Relaxed crystal structures

Hf5O2N5 (C2/m), relaxed in r2SCAN:
{"group": "C2/m", "cell": {"a": 10.383, "b": 3.058, "c": 9.088, "beta": 105.54}, "sites": [["Hf", "2a", 0, 0, 0], ["Hf", "4i", 0.1125, 0, 0.4233], ["Hf", "4i", 0.2965, 0, 0.1904], ["O", "4i", 0.0453, 0, 0.7872], ["N", "2d", 0, 0.5, 0.5], ["N", "4i", 0.2627, 0, 0.6471], ["N", "4i", 0.3435, 0, 0.947]]}

Hf5N4 (P-3m1), relaxed in r2SCAN:
{"group": "P-3m1", "cell": {"a": 3.203, "c": 12.993}, "sites": [["Hf", "1a", 0, 0, 0], ["Hf", "2d", "1/3", "2/3", 0.2024], ["Hf", "2d", "1/3", "2/3", 0.5969], ["N", "2d", "1/3", "2/3", 0.8989], ["N", "2c", 0, 0, 0.2994]]}

Hf8ON2 (C2/m), relaxed in r2SCAN:
{"group": "C2/m", "cell": {"a": 10.07, "b": 7.567, "c": 4.816, "beta": 91.16}, "sites": [["Hf", "4i", 0.1735, 0, 0.7334], ["Hf", "4i", 0.3875, 0, 0.2462], ["Hf", "8j", 0.1067, 0.214, 0.2397], ["O", "2a", 0, 0, 0], ["N", "4i", 0.3869, 0, 0.7404]]}
